Relaxed structures: P42/mnm MgF2(110) on I4/mmm Bi2O2Se(101)

4 cells of MgF2(110) on 3 of Bi2O2Se(101), with [1-1-2] along [1-3-1]; the film is strained by −1.1% and −3.7% in the plane and +1.4% along its normal. The learned potential PET-MAD placed the film on the substrate, for up to three pairs of terminations. DFT then relaxed up to 6 Å on each side of the interface, with the rest of the substrate held and the rest of the film rigid, and the same atoms of each slab alone.

The strained slab of P42/mnm MgF2(110) alone (96 F and 48 Mg atoms), relaxed in r2SCAN+rVV10:
144
Lattice="-5.8267 -6.4131 0 5.8267 -6.4131 0 0 0 33.6" pbc="T T F"
F -4.093 -6.649 7.205
F -1.18 -6.647 7.205
F 1.733 -6.649 7.204
F 4.647 -6.647 7.204
F -2.636 -8.632 8.447
F 0.276 -8.632 8.446
F 3.191 -8.632 8.446
Mg -5.55 -6.652 8.378
Mg -2.637 -6.652 8.378
Mg 0.277 -6.652 8.378
Mg 3.19 -6.652 8.378
F 0.276 -2.218 8.446
F 0.277 -11.086 8.455
F -2.637 -4.673 8.455
F 0.277 -4.673 8.455
F 3.189 -4.673 8.455
Mg -1.18 -9.859 8.664
Mg 1.733 -9.858 8.664
Mg -1.18 -3.446 8.663
Mg 1.733 -3.444 8.664
F -4.093 -6.655 9.821
F -1.18 -6.654 9.821
F 1.733 -6.655 9.821
F 4.647 -6.655 9.821
F -1.18 -9.858 10.577
F 1.733 -9.857 10.577
F -1.18 -3.444 10.577
F 1.733 -3.444 10.577
Mg -4.093 -6.652 11.805
Mg -1.18 -6.652 11.805
Mg 1.733 -6.652 11.805
Mg 4.647 -6.652 11.805
F 0.277 -11.783 11.852
Mg -2.637 -9.858 11.898
Mg 0.277 -9.858 11.898
F -2.637 -7.933 11.852
F 0.277 -7.933 11.852
F 3.19 -7.933 11.852
F -2.637 -5.37 11.852
F 0.277 -5.37 11.852
F 3.19 -5.37 11.852
Mg -2.637 -3.445 11.898
Mg 0.277 -3.445 11.898
F 0.277 -1.52 11.852
F -1.18 -9.857 13.179
F 1.733 -9.857 13.179
F -1.18 -3.443 13.179
F 1.733 -3.443 13.179
F -4.093 -6.656 13.845
F -1.18 -6.656 13.845
F 1.733 -6.656 13.845
F 4.647 -6.656 13.845
F 0.277 -11.139 15.152
Mg -1.18 -9.859 15.156
Mg 1.734 -9.859 15.156
F -2.636 -8.579 15.159
F 0.277 -8.579 15.159
F 3.19 -8.579 15.159
Mg -5.55 -6.653 15.155
Mg -2.637 -6.653 15.155
Mg 0.277 -6.653 15.155
Mg 3.19 -6.653 15.155
F -2.636 -4.726 15.152
F 0.277 -4.726 15.152
F 3.19 -4.725 15.152
Mg -1.18 -3.446 15.156
Mg 1.734 -3.446 15.156
F 0.277 -2.166 15.159
F -4.093 -6.65 16.467
F -1.18 -6.65 16.467
F 1.733 -6.65 16.467
F 4.647 -6.65 16.467
F -1.18 -9.862 17.133
F 1.733 -9.862 17.133
F -1.18 -3.449 17.133
F 1.733 -3.449 17.133
F 0.277 -11.786 18.447
Mg -2.637 -9.859 18.443
Mg 0.277 -9.859 18.443
F -2.636 -7.932 18.44
F 0.277 -7.932 18.44
F 3.19 -7.932 18.44
Mg -4.093 -6.653 18.443
Mg -1.18 -6.653 18.443
Mg 1.734 -6.653 18.443
Mg 4.647 -6.653 18.443
F -2.636 -5.373 18.447
F 0.277 -5.373 18.447
F 3.19 -5.373 18.447
Mg -2.637 -3.446 18.443
Mg 0.277 -3.446 18.443
F 0.277 -1.519 18.44
F -1.18 -9.857 19.754
F 1.733 -9.857 19.754
F -1.18 -3.443 19.754
F 1.733 -3.443 19.754
F -4.093 -6.656 20.42
F -1.18 -6.656 20.42
F 1.733 -6.656 20.42
F 4.647 -6.656 20.42
F 0.275 -11.141 21.74
Mg -5.55 -6.652 21.697
Mg -2.637 -6.652 21.697
Mg 0.276 -6.652 21.697
Mg 3.19 -6.652 21.697
F -2.638 -4.728 21.74
F 0.275 -4.728 21.74
F 3.189 -4.728 21.74
Mg -1.181 -9.86 21.788
Mg 1.732 -9.86 21.788
F -2.638 -8.577 21.752
F 0.276 -8.577 21.752
F 3.189 -8.577 21.752
Mg -1.181 -3.446 21.788
Mg 1.732 -3.446 21.788
F 0.276 -2.164 21.752
F -4.094 -6.646 23.019
F -1.18 -6.646 23.019
F 1.733 -6.646 23.019
F 4.647 -6.646 23.019
F -1.18 -9.867 23.776
F 1.734 -9.867 23.776
F -1.18 -3.454 23.776
F 1.734 -3.454 23.776
Mg -4.093 -6.653 24.922
Mg -1.18 -6.653 24.922
Mg 1.734 -6.653 24.922
Mg 4.647 -6.653 24.922
F -2.637 -7.882 25.145
F 0.276 -7.882 25.145
F 3.19 -7.882 25.145
F 0.276 -1.469 25.145
F 0.277 -11.841 25.167
Mg -2.636 -9.861 25.205
Mg 0.277 -9.861 25.205
F -2.636 -5.428 25.167
F 0.277 -5.428 25.167
F 3.19 -5.428 25.167
Mg -2.636 -3.448 25.205
Mg 0.277 -3.448 25.205
F -1.179 -9.853 26.394
F 1.734 -9.853 26.394
F -1.179 -3.44 26.394
F 1.734 -3.44 26.394
